Relaxed structures: Fd-3m C(100) on Pnma CaZrO3(010)

5 cells of C(100) on 1 of CaZrO3(010), with [031] along [001]; the film is strained by +2.5% and −1.0% in the plane and −0.1% along its normal. The learned potential PET-MAD placed the film on the substrate, for up to three pairs of terminations. DFT then relaxed up to 6 Å on each side of the interface, with the rest of the substrate held and the rest of the film rigid, and the same atoms of each slab alone.

The strained slab of Fd-3m C(100) alone (C80H10), relaxed in r2SCAN+rVV10:
90
Lattice="5.572 0 0 0 5.7655 0 0 0 28" pbc="T T F"
C 4.605 4.005 6.84
C 2.86 0.173 7.027
C 0.514 1.912 7.035
C 1.751 2.527 7.023
C 1.623 5.333 7.028
C 5.028 2.834 7.639
C 0.646 0.528 7.701
C 2.725 1.56 7.695
C 1.687 3.934 7.691
C 3.887 5.001 7.666
C 3.906 2.175 8.526
C 5.038 5.679 8.534
C 0.549 3.45 8.638
C 2.824 4.416 8.645
C 1.684 1.047 8.731
C 4.465 1.044 9.44
C 1.117 2.224 9.54
C 3.361 3.313 9.496
C 5.571 4.542 9.501
C 2.247 5.634 9.543
C 3.366 0.461 10.388
C 5.569 1.628 10.385
C 2.242 2.773 10.406
C 4.464 3.925 10.388
C 1.125 5.084 10.408
C 0.568 0.468 11.282
C 2.797 1.621 11.282
C 5.026 2.774 11.282
C 1.683 3.928 11.282
C 3.911 5.081 11.282
C 1.683 1.045 12.171
C 3.911 2.198 12.171
C 0.568 3.351 12.171
C 2.797 4.504 12.171
C 5.026 5.657 12.171
C 4.469 1.045 13.06
C 1.125 2.198 13.06
C 3.354 3.351 13.06
C 0.011 4.504 13.06
C 2.24 5.657 13.06
C 3.354 0.468 13.949
C 0.011 1.621 13.949
C 2.24 2.774 13.949
C 4.469 3.928 13.949
C 1.125 5.081 13.949
C 0.568 0.468 14.839
C 2.797 1.621 14.839
C 5.026 2.774 14.839
C 1.683 3.928 14.839
C 3.911 5.081 14.839
C 1.683 1.045 15.728
C 3.911 2.198 15.728
C 0.568 3.351 15.728
C 2.797 4.504 15.728
C 5.026 5.657 15.728
C 4.468 1.044 16.613
C 1.125 2.198 16.613
C 3.354 3.351 16.613
C 0.011 4.504 16.613
C 2.24 5.657 16.613
C 3.354 0.468 17.5
C 0.011 1.621 17.5
C 2.24 2.775 17.5
C 4.469 3.928 17.5
C 1.125 5.081 17.5
C 0.566 0.468 18.382
C 2.795 1.621 18.382
C 5.024 2.774 18.382
C 1.68 3.927 18.382
C 3.909 5.08 18.382
C 1.678 1.041 19.281
C 3.907 2.194 19.281
C 0.564 3.347 19.281
C 2.793 4.5 19.281
C 5.022 5.654 19.281
C 4.598 1.111 20.112
C 1.255 2.264 20.112
C 3.483 3.417 20.112
C 0.14 4.57 20.112
C 2.369 5.723 20.112
H 3.294 0.359 20.36
H 5.523 1.512 20.36
H 2.18 2.665 20.36
H 4.409 3.818 20.36
H 1.065 4.971 20.36
H 4.236 0.968 21.133
H 0.893 2.121 21.133
H 3.122 3.275 21.133
H 5.351 4.428 21.133
H 2.008 5.581 21.133

The interface (C80Ca10H10O30Zr10), relaxed in r2SCAN+rVV10:
140
Lattice="5.572 0 0 0 5.7655 0 0 0 48" pbc="T T F"
O 3.847 1.101 6.963
O 4.512 3.982 6.961
Zr 5.446 0.007 7.386
Zr 2.91 2.891 7.386
O 1.19 1.575 7.742
O 1.596 4.459 7.742
Ca 2.647 0.253 9.181
Ca 0.138 3.135 9.182
O 3.409 2.646 9.298
O 4.949 5.529 9.298
O 1.104 1.714 10.822
O 1.682 4.597 10.821
Zr 2.782 2.864 11.305
Zr 0.004 5.747 11.306
O 3.882 1.151 11.75
O 4.475 4.034 11.75
O 0.597 0.239 13.295
Ca 5.497 2.581 13.295
O 2.189 3.122 13.295
Ca 2.861 5.464 13.295
O 3.882 1.151 14.84
O 4.475 4.034 14.84
Zr 0 0 15.295
Zr 2.786 2.883 15.295
O 1.096 1.732 15.749
O 1.69 4.615 15.749
Ca 2.711 0.302 17.294
O 3.383 2.644 17.294
Ca 0.075 3.185 17.294
O 4.975 5.527 17.294
O 1.096 1.732 18.84
O 1.69 4.615 18.84
Zr 0 0 19.294
Zr 2.786 2.883 19.294
O 3.882 1.151 19.748
O 4.475 4.034 19.748
O 0.552 0.197 21.292
Ca 5.53 2.579 21.291
O 2.223 3.155 21.291
Ca 2.824 5.493 21.27
O 3.868 1.147 22.841
O 4.523 3.998 22.903
Zr 2.79 2.915 23.304
Zr 5.536 5.763 23.292
O 1.139 1.675 23.508
O 1.64 4.59 23.712
Ca 0.033 2.937 25.003
Ca 2.63 0.4 25.102
O 3.309 2.625 25.325
O 4.916 0.198 25.368
C 3.798 2.748 26.674
C 5.235 0.561 26.752
C 1.073 1.314 26.792
C 2.059 4.667 26.94
C 0.789 4.052 27.014
C 4.246 1.539 27.507
C 1.906 0.316 27.626
C 0.896 2.627 27.638
C 3.096 3.749 27.569
C 5.412 5.024 27.644
C 3.114 0.891 28.428
C 4.223 4.413 28.445
C 5.314 2.134 28.513
C 2.038 3.132 28.555
C 0.869 5.56 28.632
C 0.312 0.95 29.436
C 2.571 2.033 29.404
C 4.767 3.252 29.387
C 1.448 4.361 29.44
C 3.667 5.533 29.359
C 4.771 0.353 30.292
C 1.441 1.494 30.308
C 3.671 2.645 30.29
C 0.322 3.8 30.3
C 2.562 4.95 30.292
C 1.995 0.342 31.184
C 4.224 1.495 31.184
C 0.881 2.648 31.184
C 3.11 3.801 31.184
C 5.339 4.954 31.184
C 3.11 0.918 32.073
C 5.339 2.071 32.073
C 1.995 3.225 32.073
C 4.224 4.378 32.073
C 0.881 5.531 32.073
C 0.324 0.918 32.963
C 2.553 2.071 32.963
C 4.781 3.225 32.963
C 1.438 4.378 32.963
C 3.667 5.531 32.963
C 4.781 0.342 33.852
C 1.438 1.495 33.852
C 3.667 2.648 33.852
C 0.324 3.801 33.852
C 2.553 4.954 33.852
C 1.995 0.342 34.741
C 4.224 1.495 34.741
C 0.881 2.648 34.741
C 3.11 3.801 34.741
C 5.339 4.954 34.741
C 3.11 0.918 35.63
C 5.339 2.071 35.63
C 1.995 3.225 35.63
C 4.224 4.378 35.63
C 0.881 5.531 35.63
C 0.324 0.918 36.515
C 2.553 2.071 36.515
C 4.781 3.224 36.515
C 1.438 4.378 36.515
C 3.667 5.531 36.515
C 4.782 0.342 37.403
C 1.438 1.495 37.403
C 3.667 2.648 37.403
C 0.324 3.801 37.403
C 2.553 4.954 37.403
C 1.993 0.341 38.284
C 4.222 1.494 38.284
C 0.879 2.647 38.284
C 3.108 3.8 38.284
C 5.337 4.954 38.284
C 3.106 0.915 39.183
C 5.334 2.068 39.183
C 1.991 3.221 39.183
C 4.22 4.374 39.183
C 0.877 5.527 39.183
C 0.453 0.984 40.015
C 2.682 2.137 40.015
C 4.91 3.29 40.015
C 1.567 4.444 40.015
C 3.796 5.597 40.015
H 4.721 0.232 40.262
H 1.378 1.385 40.262
H 3.607 2.539 40.262
H 0.264 3.692 40.262
H 2.493 4.845 40.262
H 0.092 0.842 41.035
H 2.32 1.995 41.035
H 4.549 3.148 41.035
H 1.206 4.301 41.035
H 3.435 5.454 41.035
